Relaxed surfaces of ErMn4Fe2Sn6 (Cmm2)

Miller indices refer to the conventional cell with roughly a = 5.4 Å, b = 9.5 Å, c = 9.0 Å. A slab's termination, or an adsorbate's site, needn't be the most stable one. Unless it was free, the lattice is the bulk crystal's, which may come from another functional.

A (001) slab (2 Er, 4 Fe, 8 Mn and 12 Sn atoms, net moment 1.5 μB), relaxed in r2SCAN with the first 13 atoms held:
26
Lattice="5.519 0 0 2.7595 4.8143 0 0 0 31.9407" pbc="T T F"
Er 0 0 12.141
Sn 2.759 1.605 12.095
Sn 5.519 3.209 12.095
Mn 2.759 0 14.373
Mn 1.38 2.407 14.35
Mn 4.139 2.407 14.35
Sn 0 0 15.207
Sn 2.759 1.612 16.733
Sn 5.519 3.202 16.733
Sn 0 0 18.192
Mn 2.759 0 18.984
Fe 1.38 2.407 18.986
Fe 4.139 2.407 18.986
Sn 2.759 1.634 7.494
Sn 5.519 3.18 7.494
Sn 0 0 9.074
Mn 2.759 0 9.869
Fe 1.38 2.407 9.876
Fe 4.139 2.407 9.876
Er 0 0 21.208
Sn 2.759 1.609 21.191
Sn 5.519 3.205 21.191
Mn 2.759 0 23.493
Mn 1.38 2.407 23.503
Mn 4.139 2.407 23.503
Sn 0 0 24.345

A (001) slab (2 Er, 4 Fe, 8 Mn and 12 Sn atoms, net moment 1.7 μB), relaxed in r2SCAN with the first 13 atoms held:
26
Lattice="5.519 0 0 2.7595 4.8143 0 0 0 32.008" pbc="T T F"
Mn 2.759 0 12.914
Mn 1.38 2.407 12.891
Mn 4.139 2.407 12.891
Sn 0 0 13.749
Sn 2.759 1.612 15.275
Sn 5.519 3.202 15.275
Sn 0 0 16.733
Mn 2.759 0 17.525
Fe 1.38 2.407 17.527
Fe 4.139 2.407 17.527
Sn 2.759 1.605 19.729
Sn 5.519 3.209 19.729
Er 0 0 19.775
Sn 0 0 7.607
Mn 2.759 0 8.253
Fe 1.38 2.407 8.476
Fe 4.139 2.407 8.476
Sn 2.759 1.592 10.642
Sn 5.519 3.222 10.642
Er 0 0 10.696
Mn 2.759 0 22.015
Mn 1.38 2.407 22.007
Mn 4.139 2.407 22.007
Sn 0 0 22.885
Sn 2.759 1.605 24.475
Sn 5.519 3.209 24.475

A (010) slab (6 Er, 12 Fe, 24 Mn and 36 Sn atoms), relaxed in r2SCAN with the first 26 atoms held:
78
Lattice="5.519 0 0 0 18.1868 0 0 0 28.1173" pbc="T T F"
Sn 2.759 0.039 12.454
Sn 2.759 4.494 12.461
Sn 2.759 9.132 12.454
Sn 2.759 13.587 12.461
Fe 1.38 2.241 13.256
Fe 4.139 2.241 13.256
Mn 1.38 6.877 13.256
Mn 4.139 6.877 13.256
Fe 1.38 11.335 13.256
Fe 4.139 11.335 13.256
Mn 1.38 15.97 13.256
Mn 4.139 15.97 13.256
Sn 0 0.039 14.058
Sn 0 4.494 14.051
Sn 0 9.132 14.058
Sn 0 13.587 14.051
Mn 0 2.243 15.663
Sn 2.759 3.035 15.663
Sn 2.759 6.02 15.663
Mn 0 6.854 15.663
Er 2.759 9.086 15.663
Mn 0 11.337 15.663
Sn 2.759 12.128 15.663
Sn 2.759 15.113 15.663
Mn 0 15.948 15.663
Er 2.759 18.18 15.663
Sn 0 0.067 7.434
Sn 0 9.16 7.434
Sn 0 4.399 7.566
Sn 0 13.492 7.566
Mn 1.333 6.816 8.396
Mn 4.186 6.816 8.396
Mn 1.333 15.91 8.396
Mn 4.186 15.91 8.396
Fe 1.2 2.184 8.693
Fe 4.319 2.184 8.693
Fe 1.2 11.278 8.693
Fe 4.319 11.278 8.693
Sn 2.759 0.024 8.948
Sn 2.759 9.117 8.948
Sn 2.759 4.418 9.021
Sn 2.759 13.512 9.021
Er 0 0.035 10.769
Sn 0 6.029 10.83
Mn 2.759 6.849 10.817
Er 0 9.128 10.769
Sn 0 15.123 10.83
Mn 2.759 15.942 10.817
Mn 2.759 2.229 10.856
Mn 2.759 11.323 10.856
Sn 0 3.092 10.958
Sn 0 12.186 10.958
Sn 0 0.022 17.24
Sn 0 9.116 17.24
Sn 0 4.479 17.351
Sn 0 13.572 17.351
Fe 1.404 2.216 18.027
Fe 4.114 2.216 18.027
Fe 1.404 11.309 18.027
Fe 4.114 11.309 18.027
Mn 1.354 6.855 18.1
Mn 4.165 6.855 18.1
Mn 1.354 15.948 18.1
Mn 4.165 15.948 18.1
Sn 2.759 4.503 18.905
Sn 2.759 9.082 18.932
Sn 2.759 13.596 18.905
Sn 2.759 18.175 18.932
Mn 2.759 2.202 20.405
Er 0 9.015 20.35
Mn 2.759 11.295 20.405
Er 0 18.109 20.35
Sn 0 2.978 20.504
Mn 2.759 6.858 20.543
Sn 0 12.072 20.504
Mn 2.759 15.952 20.543
Sn 0 5.977 20.603
Sn 0 15.07 20.603

A (021) slab (6 Er, 12 Fe, 24 Mn and 36 Sn atoms), relaxed in r2SCAN with the first 26 atoms held:
78
Lattice="5.519 0 0 0 20.5783 0 0 0 26.6647" pbc="T T F"
Sn 2.759 3.788 11.895
Sn 0 7.187 11.912
Sn 0 14.077 11.895
Sn 2.759 17.477 11.912
Mn 1.38 1.42 12.241
Mn 4.139 1.42 12.241
Mn 1.38 11.709 12.241
Mn 4.139 11.709 12.241
Mn 2.759 6.488 12.282
Mn 0 16.777 12.282
Sn 2.759 9.231 12.654
Sn 0 19.52 12.654
Er 0 4.499 13.335
Er 2.759 14.788 13.335
Sn 0 9.975 14.059
Sn 2.759 20.264 14.059
Mn 2.759 2.526 14.379
Fe 1.38 7.612 14.41
Fe 4.139 7.612 14.41
Mn 0 12.815 14.379
Fe 1.38 17.901 14.41
Fe 4.139 17.901 14.41
Sn 2.759 5.291 14.732
Sn 0 15.58 14.732
Sn 0 1.789 14.77
Sn 2.759 12.078 14.77
Sn 0 1.512 7.49
Sn 2.759 11.801 7.49
Sn 2.759 5.046 7.768
Sn 0 15.335 7.768
Mn 0 4.234 8.02
Mn 1.355 9.501 8.014
Mn 4.164 9.501 8.014
Mn 2.759 14.524 8.02
Mn 1.404 19.79 8.014
Mn 4.115 19.79 8.014
Sn 0 6.946 8.149
Sn 2.759 17.235 8.149
Er 2.759 2.154 8.968
Er 0 12.443 8.968
Sn 2.759 7.645 9.699
Sn 0 17.934 9.699
Mn 0 0.253 10.167
Fe 1.319 5.374 10.205
Fe 4.2 5.374 10.205
Mn 2.759 10.543 10.167
Fe 1.441 15.663 10.205
Fe 4.078 15.663 10.205
Sn 0 2.999 10.446
Sn 2.759 13.288 10.446
Sn 0 9.814 10.555
Sn 2.759 20.104 10.555
Sn 2.759 9.411 16.024
Sn 0 19.7 16.024
Sn 0 6.071 16.22
Sn 2.759 16.36 16.22
Mn 1.371 3.668 16.53
Mn 4.148 3.668 16.53
Mn 0 8.765 16.493
Mn 1.389 13.957 16.53
Mn 4.13 13.957 16.53
Mn 2.759 19.055 16.493
Sn 2.759 1.261 17.079
Sn 0 11.55 17.079
Er 2.759 6.841 17.735
Er 0 17.13 17.735
Fe 1.534 9.681 18.438
Fe 3.985 9.681 18.438
Fe 1.225 19.971 18.438
Fe 4.294 19.971 18.438
Sn 0 1.941 18.571
Sn 2.759 12.23 18.571
Mn 0 4.808 18.793
Mn 2.759 15.097 18.793
Sn 2.759 3.949 19.048
Sn 0 14.238 19.048
Sn 0 7.581 19.122
Sn 2.759 17.87 19.122

A (110) slab (6 Er, 12 Fe, 24 Mn and 36 Sn atoms), relaxed in r2SCAN with the first 26 atoms held:
78
Lattice="5.549 0 0 0 18.1868 0 0 0 28.052" pbc="T T F"
Sn 0.034 4.6 12.428
Sn 0.039 9.055 12.431
Sn 0.034 13.693 12.428
Sn 0.039 18.148 12.431
Mn 1.432 2.239 13.23
Mn 4.207 2.216 13.23
Mn 1.432 6.85 13.23
Fe 4.207 6.852 13.23
Mn 1.432 11.333 13.23
Mn 4.207 11.31 13.23
Mn 1.432 15.943 13.23
Fe 4.207 15.945 13.23
Sn 2.831 4.6 14.031
Sn 2.825 9.055 14.028
Sn 2.831 13.693 14.031
Sn 2.825 18.148 14.028
Er 0.06 0.007 15.624
Mn 2.834 2.216 15.624
Sn 0.06 3.074 15.624
Sn 0.06 6.058 15.624
Fe 2.834 6.852 15.624
Er 0.06 9.101 15.624
Mn 2.834 11.31 15.624
Sn 0.06 12.167 15.624
Sn 0.06 15.152 15.624
Fe 2.834 15.945 15.624
Sn 2.692 9.04 7.469
Sn 2.692 18.133 7.469
Sn 2.73 4.649 7.593
Sn 2.73 13.743 7.593
Mn 1.445 2.266 8.426
Mn 4.112 2.281 8.409
Mn 1.445 11.359 8.426
Mn 4.112 11.375 8.409
Mn 4.078 6.882 8.615
Mn 4.078 15.975 8.615
Fe 1.478 6.88 8.711
Fe 1.478 15.974 8.711
Sn 0.014 0.002 8.991
Sn 0.014 9.095 8.991
Sn 0.024 4.612 9.094
Sn 0.024 13.706 9.094
Er 2.8 0.003 10.78
Mn 0.019 2.223 10.819
Sn 2.801 3.078 10.832
Fe 0.055 6.862 10.848
Er 2.8 9.097 10.78
Mn 0.019 11.317 10.819
Sn 2.801 12.172 10.832
Fe 0.055 15.955 10.848
Sn 2.823 6.024 10.937
Sn 2.823 15.118 10.937
Sn 2.838 9.074 17.178
Sn 2.838 18.168 17.178
Sn 2.83 4.598 17.285
Sn 2.83 13.691 17.285
Fe 1.462 6.874 17.964
Mn 4.237 6.87 17.956
Fe 1.462 15.967 17.964
Mn 4.237 15.963 17.956
Mn 1.481 2.22 18.057
Mn 4.2 2.244 18.058
Mn 1.481 11.313 18.057
Mn 4.2 11.338 18.058
Sn 0.063 0.004 18.916
Sn 0.078 4.558 18.872
Sn 0.063 9.098 18.916
Sn 0.078 13.652 18.872
Fe 0.147 6.809 20.101
Fe 0.147 15.903 20.101
Er 2.837 0.07 20.282
Er 2.837 9.164 20.282
Sn 2.883 6.112 20.426
Sn 2.883 15.205 20.426
Mn 0.076 2.222 20.511
Mn 0.076 11.315 20.511
Sn 2.846 3.111 20.56
Sn 2.846 12.205 20.56

A (111) slab (6 Er, 12 Fe, 24 Mn and 36 Sn atoms), relaxed in r2SCAN with the first 26 atoms held:
78
Lattice="5.549 0 0 -0.06 20.5539 0 0 0 26.6155" pbc="T T F"
Sn 2.804 3.13 11.893
Sn 0.021 6.524 11.877
Sn 0 13.407 11.893
Sn 2.765 16.801 11.877
Mn 1.402 8.892 12.221
Mn 4.177 8.912 12.232
Mn 1.372 19.189 12.232
Mn 4.147 19.169 12.221
Fe 0.03 3.832 12.262
Fe 2.775 14.109 12.262
Sn 0.034 1.097 12.622
Sn 2.778 11.374 12.622
Er 2.804 5.822 13.31
Er 0 16.099 13.31
Sn 2.831 0.35 14.041
Sn 0.026 10.627 14.041
Mn 0.03 7.776 14.339
Mn 2.775 18.053 14.339
Mn 1.432 2.715 14.38
Fe 4.207 2.717 14.381
Fe 1.402 12.994 14.381
Mn 4.177 12.992 14.38
Sn 0.039 5.037 14.701
Sn 2.804 8.535 14.739
Sn 2.784 15.314 14.701
Sn 0 18.812 14.739
Sn 2.771 8.67 7.528
Sn -0.033 18.947 7.528
Sn 0.013 5.237 7.711
Sn 2.757 15.514 7.711
Mn 1.446 0.728 7.995
Mn 4.182 0.773 8.009
Mn 4.191 11.005 7.995
Mn 1.378 11.05 8.009
Sn 2.776 3.346 8.078
Sn -0.028 13.623 8.078
Fe 2.673 5.974 8.191
Fe 5.418 16.251 8.191
Er 0.008 8.1 9
Er 2.752 18.377 9
Sn 0.055 2.634 9.639
Sn 2.8 12.911 9.639
Mn 2.782 10.028 10.141
Mn -0.022 20.305 10.141
Fe 1.437 4.949 10.162
Mn 4.156 4.923 10.182
Mn 1.351 15.2 10.182
Fe 4.182 15.226 10.162
Sn 2.787 7.314 10.445
Sn -0.017 17.591 10.445
Sn 2.819 0.494 10.537
Sn 0.014 10.771 10.537
Sn 0.038 0.915 16.002
Sn 2.783 11.192 16.002
Sn 2.83 4.266 16.19
Sn 0.026 14.543 16.19
Fe 2.815 1.601 16.437
Fe 0.011 11.878 16.437
Mn 1.442 6.682 16.509
Mn 4.196 6.66 16.48
Mn 1.392 16.937 16.48
Mn 4.186 16.959 16.509
Sn 0.035 9.059 16.988
Sn 2.78 19.336 16.988
Er 0.069 3.488 17.673
Er 2.813 13.765 17.673
Fe 1.44 0.691 18.317
Fe 4.184 10.968 18.317
Mn 4.309 0.637 18.46
Sn 2.879 8.395 18.53
Mn 1.505 10.914 18.46
Sn 0.075 18.672 18.53
Mn 2.823 5.561 18.753
Mn 0.019 15.838 18.753
Sn 0.044 6.366 18.992
Sn 2.788 16.643 18.992
Sn 2.837 2.823 19.079
Sn 0.032 13.1 19.079
